Relaxed crystal structures

CoNiSi4 (P4/mmm), relaxed in LDA:
{"group": "P4/mmm", "cell": {"a": 3.747, "c": 5.285}, "sites": [["Co", "1a", 0, 0, 0], ["Ni", "1d", 0.5, 0.5, 0.5], ["Si", "4i", 0, 0.5, 0.246]]}
